Relaxed surfaces of SrN2 (I4/mmm)

Miller indices refer to the conventional cell with roughly a = 3.8 Å, c = 6.3 Å. A slab's termination, or an adsorbate's site, needn't be the most stable one. Unless it was free, the lattice is the bulk crystal's, which may come from another functional.

A (110) slab with N12 beyond the crystal's formula (N36Sr12), relaxed in r2SCAN+rVV10:
48
Lattice="6.2849 0 0 0 10.7715 0 0 0 26.1715" pbc="T T F"
N 0.153 9.358 6.847
N 0.857 5.711 7.394
N 2.665 1.03 7.687
N 0.143 8.885 7.838
N 1.761 5.547 8.011
N 1.73 1.412 8.151
N 5.791 5.079 10.342
Sr 0.139 2.376 10.374
N 3.877 2.385 10.353
Sr 3.25 5.102 10.382
Sr 0.115 7.77 10.403
N 2.634 7.782 10.377
N 3.877 7.782 10.364
N 0.732 10.456 10.43
Sr 3.253 10.471 10.417
N 5.779 10.473 10.408
N 2.649 2.435 10.458
N 0.735 5.06 10.47
Sr 3.265 7.778 13.042
N 0.749 2.387 13.055
Sr 3.268 2.393 13.077
N 5.773 2.391 13.051
Sr 0.137 5.083 13.085
N 2.66 5.087 13.067
N 3.922 5.085 13.071
N 0.746 7.774 13.087
N 5.77 7.773 13.069
Sr 0.124 10.465 13.088
N 2.636 10.476 13.067
N 3.9 10.471 13.077
Sr 0.144 2.382 15.719
N 2.667 2.395 15.749
N 0.76 5.067 15.725
Sr 3.278 5.094 15.73
N 2.67 7.817 15.665
Sr 3.279 10.483 15.728
N 3.905 2.411 15.755
N 5.807 5.084 15.767
Sr 0.158 7.765 15.766
N 3.897 7.768 15.78
N 0.755 10.464 15.786
N 5.798 10.458 15.779
N 1.754 6.812 17.979
N 3.436 0.786 18.299
N 0.699 3.188 18.309
N 2.693 6.445 18.448
N 3.566 1.265 19.281
N 1.056 3.484 19.307

A (110) slab with N16 beyond the crystal's formula (N24Sr4), relaxed in r2SCAN+rVV10:
28
Lattice="5.3857 0 0 0 6.2849 0 0 0 28.8644" pbc="T T F"
N 2.122 5.153 7.626
N 4.847 2.157 7.732
N 2.16 6.118 8.14
N 4.735 2.151 8.82
N 4.822 5.195 9.819
N 2.16 3.289 10.481
N 5.213 5.776 10.669
N 1.882 2.297 10.902
Sr 0.875 0.564 13.021
Sr 3.545 3.691 13.113
N 3.572 1.16 13.189
N 0.817 3.076 13.242
N 0.869 4.302 13.176
N 3.552 6.211 13.162
N 0.827 6.259 15.641
N 0.868 1.198 15.745
N 3.511 3.115 15.688
Sr 3.55 0.596 15.84
N 3.567 4.345 15.774
Sr 0.857 3.743 15.888
N 4.469 2.169 18.042
N 1.698 5.456 18.059
N 1.888 0.164 18.515
N 4.755 3.104 18.567
N 4.482 6.072 20.417
N 2.38 2.802 20.815
N 1.743 3.688 20.894
N 5.021 0.423 21.124

A (110) slab with Sr2 beyond the crystal's formula (N36Sr20, net moment 2.2 μB), relaxed in r2SCAN+rVV10:
56
Lattice="5.3857 0 0 0 12.5699 0 0 0 26.1715" pbc="T T F"
N 2.693 0.639 7.715
N 2.693 5.646 7.715
N 2.693 6.902 7.708
N 0 8.806 7.709
N 0 10.049 7.709
N 2.693 11.953 7.708
Sr 2.693 3.142 7.799
Sr 0 6.38 7.75
Sr 2.693 9.427 7.802
Sr 0 12.475 7.75
Sr 2.693 0.001 10.393
N 0 0.641 10.351
N 2.693 2.513 10.389
N 2.693 3.772 10.389
N 0 5.644 10.351
Sr 2.693 6.284 10.393
N 0 6.91 10.365
N 2.693 8.795 10.394
Sr 0 9.427 10.424
N 2.693 10.06 10.394
N 0 11.945 10.365
Sr 0 3.142 10.509
N 2.693 0.629 13.086
N 0 2.509 13.086
Sr 2.693 3.142 13.086
N 0 3.776 13.086
N 2.693 5.656 13.086
Sr 0 6.291 13.086
N 2.693 6.913 13.086
N 0 8.796 13.086
Sr 2.693 9.427 13.086
N 0 10.058 13.086
N 2.693 11.941 13.086
Sr 0 12.564 13.086
Sr 0 3.142 15.663
Sr 0 9.427 15.748
Sr 2.693 0.001 15.778
N 0 0.641 15.82
N 2.693 2.513 15.782
N 2.693 3.772 15.782
N 0 5.644 15.82
Sr 2.693 6.284 15.778
N 0 6.91 15.806
N 2.693 8.795 15.777
N 2.693 10.06 15.777
N 0 11.945 15.806
Sr 2.693 3.142 18.372
Sr 0 6.38 18.421
Sr 2.693 9.427 18.369
Sr 0 12.475 18.421
N 2.693 0.639 18.456
N 2.693 5.646 18.456
N 2.693 6.902 18.463
N 0 8.806 18.462
N 0 10.049 18.462
N 2.693 11.953 18.463

A (110) slab with Sr3 beyond the crystal's formula (N34Sr20, net moment 5.9 μB), relaxed in r2SCAN+rVV10:
54
Lattice="8.2769 0 0 1.2679 8.1792 0 0 0 26.1715" pbc="T T F"
N 6.037 1.666 7.693
N 7.002 2.466 7.677
N 2.51 5.707 7.703
N 6.674 5.733 7.691
N 3.45 6.539 7.735
N 7.618 6.539 7.687
Sr 4.838 4.165 7.758
Sr 8.819 4.173 7.828
Sr 9.45 8.114 7.752
Sr 5.447 8.119 7.938
N 0.508 0.385 10.323
N 4.286 3.671 10.328
N 4.224 0.093 10.368
Sr 6.361 1.915 10.409
N 8.418 3.666 10.399
N 1.084 4.472 10.404
N 5.207 4.542 10.369
Sr 3.045 6.165 10.418
Sr 7.06 6.249 10.442
N 9.053 7.784 10.365
Sr 2.477 1.94 10.486
Sr 5.416 8.178 12.967
N 1.913 1.637 13.084
N 6.047 1.635 13.06
N 2.859 2.453 13.088
N 7.003 2.454 13.112
Sr 4.777 4.092 13.086
N 2.542 5.723 13.121
N 6.683 5.73 13.084
N 3.498 6.546 13.05
N 7.634 6.539 13.087
Sr 9.54 8.177 13.085
Sr 8.901 4.091 13.205
Sr 2.296 2.15 15.685
Sr 7.257 6.02 15.729
N 0.487 0.419 15.844
N 4.632 0.423 15.772
Sr 6.689 2.175 15.763
N 4.264 3.704 15.849
N 8.825 3.996 15.803
N 5.264 4.484 15.806
Sr 2.995 6.104 15.753
N 9.11 7.727 15.803
N 4.956 7.796 15.768
Sr 8.87 4.15 18.234
Sr 5.499 8.096 18.343
Sr 4.867 4.155 18.419
N 2.591 5.73 18.436
Sr 9.479 8.103 18.414
N 6.048 1.623 18.494
N 7.012 2.424 18.478
N 6.699 5.729 18.485
N 7.643 6.536 18.48
N 3.531 6.562 18.468
